Relaxed structures from a DFT study of these cases:
- WCl5 adsorbed on a full inhibitor layer of acetylacetone (enol) (bound by Hacac + NH2* → C5H7O2* + NH3; 3.4 per nm²) on amorphous Si3N4 with 4.3 NH2 and 4.3 NH per nm²
- the reaction [C5H7O2]* + WCl5 → Cl* + [C5H7O2]WCl4 at a full inhibitor layer of acetylacetone (enol) (bound by Hacac + NH2* → C5H7O2* + NH3; 3.4 per nm²) on amorphous Si3N4 with 4.3 NH2 and 4.3 NH per nm²
- the reaction N-H* + WCl5 → N-WCl4* + HCl at a full inhibitor layer of acetylacetone (enol) (bound by Hacac + NH2* → C5H7O2* + NH3; 3.4 per nm²) on amorphous Si3N4 with 4.3 NH2 and 4.3 NH per nm²
- WCl5 adsorbed on a full inhibitor layer of acetylacetone (enol) (bound by Hacac + NH2* → C5H7O2* + NH3; 3.4 per nm²), less one molecule per cell, on amorphous Si3N4 with 4.3 NH2 and 4.3 NH per nm²
- the reaction N-H* + WCl5 → N-WCl4* + HCl at a full inhibitor layer of acetylacetone (enol) (bound by Hacac + NH2* → C5H7O2* + NH3; 3.4 per nm²), less one molecule per cell, on amorphous Si3N4 with 4.3 NH2 and 4.3 NH per nm²
- the reaction [C5H7O2]* + WCl5 → Cl* + [C5H7O2]WCl4 at a full inhibitor layer of acetylacetone (enol) (bound by Hacac + NH2* → C5H7O2* + NH3; 3.4 per nm²), less one molecule per cell, on amorphous Si3N4 with 4.3 NH2 and 4.3 NH per nm²

They can include metastable forms and reference structures, such as a clean host or a free molecule. Learned potentials proposed many of the starting structures, and made any amorphous part.

A slab (C10ClH36N43O4Si31), relaxed in r2SCAN+rVV10 with the first 39 atoms held:
125
Lattice="10.7284 0 0 0.5929 10.8538 0 0 0 27.5" pbc="T T F"
H 2.188 4.547 6
H 5.754 2.33 6.18
H 10.494 4.261 6.169
H 3.997 7.335 6.398
H 6.981 8.052 6.417
H 3.483 2.948 6.589
H 6.258 10.457 6.727
H 5.228 4.859 6.786
Si 1.007 4.577 6.898
H 1.956 8.568 7.009
H 10.335 1.802 7.178
N 3.734 6.919 7.282
Si 5.192 1.868 7.478
N 3.711 2.662 7.536
N 8.811 6.255 7.483
H 2.967 10.382 7.474
N 5.474 0.144 7.553
H 8.732 0.884 7.605
H 11.187 8.916 7.608
N 0.959 6.191 7.706
Si 7.428 7.49 7.714
N 8.138 0.096 7.828
Si 4.791 5.75 7.882
Si 2.231 7.385 7.867
N 10.335 8.554 8.019
N 1.193 3.546 8.275
Si 10.277 6.88 8.401
N 3.258 10.443 8.433
Si 10.619 2.415 8.501
N 6.178 6.616 8.522
Si 6.697 0.455 8.707
N 6.376 2.136 8.839
Si 2.889 3.427 8.774
Si 9.291 9.658 8.783
Si 8.696 4.95 8.914
N 7.897 8.588 8.904
N 9.094 3.269 8.985
N 3.942 4.813 9.137
N 2.371 7.853 9.543
Si 2.266 0.795 9.615
N 0.548 1.146 9.562
Si 3.49 9.259 9.629
Si 7.499 3.025 9.844
N 9.782 5.975 9.791
N 7.275 4.739 9.894
N 3.075 2.266 10.001
N 4.983 8.619 9.995
Si 6.64 8.923 10.037
Si 6.425 6.196 10.217
N 7.108 10.532 10.336
N 9.654 10.548 10.301
Si 3.936 5.086 10.828
N 3.432 10.559 10.802
Si 10.536 0.273 10.895
Si 1.97 7.073 11.105
N 7.033 7.591 11.103
N 2.314 5.341 11.309
N 5.016 6.282 11.252
N 7.793 2.45 11.458
Si 10.016 5.763 11.45
Si 8.438 10.358 11.498
Si 3.671 2.445 11.618
N 4.652 3.785 11.6
Si 4.718 7.945 11.62
N 0.977 9.686 11.598
N 0.385 7.053 11.742
N 10.497 4.117 11.795
N 3.047 7.992 12.14
N 4.744 1.261 12.227
N 10.505 1.362 12.279
Si 9.424 2.768 12.301
Si 1.416 4.231 12.318
N 8.984 8.871 12.308
Si 4.382 10.706 12.256
Si 10.653 8.578 12.41
H 5.126 3.978 12.481
N 8.698 6.029 12.534
Si 7.954 7.539 12.514
Si 6.462 1.749 12.552
N 2.222 2.717 12.581
N 5.259 9.279 12.584
Si 2.145 9.361 12.836
N 7.396 0.37 12.896
Si 1.293 1.387 13.22
N 2.941 10.832 13.305
H 8.883 5.608 13.439
H 5.864 9.299 13.394
H 7.805 10.653 13.715
N 6.197 2.853 13.836
O 1.175 4.917 13.839
H 3.751 5.8 13.828
N 9.038 3.136 13.937
N 0.873 8.787 13.862
O 7.174 7.841 13.956
H 7.061 3.24 14.209
H 6.315 5.321 14.164
H 9.656 3.806 14.387
H 8.96 2.324 14.537
H 3.648 4.18 14.524
H 1.006 8.045 14.536
H 5.596 2.49 14.564
C 3.393 5.23 14.692
C 1.923 5.385 14.817
C 6.516 7.279 14.966
C 6.63 5.809 15.089
O 6.299 10.248 15.119
Cl 0.878 1.785 15.211
H 7.679 5.549 15.257
O 9.789 5.739 15.353
H 3.897 5.595 15.582
C 5.795 8.041 15.838
C 5.658 9.485 15.847
H 6.038 5.427 15.917
C 1.35 6.009 15.889
C 10.663 6.227 16.074
H 3.69 10.161 16.212
H 2.021 6.402 16.641
H 5.268 7.498 16.612
C 4.623 10.06 16.779
H 10.495 8.182 16.908
H 4.328 0.206 17.091
C 10.271 7.152 17.203
H 9.203 7.071 17.396
H 4.43 9.429 17.646
H 10.839 6.943 18.11
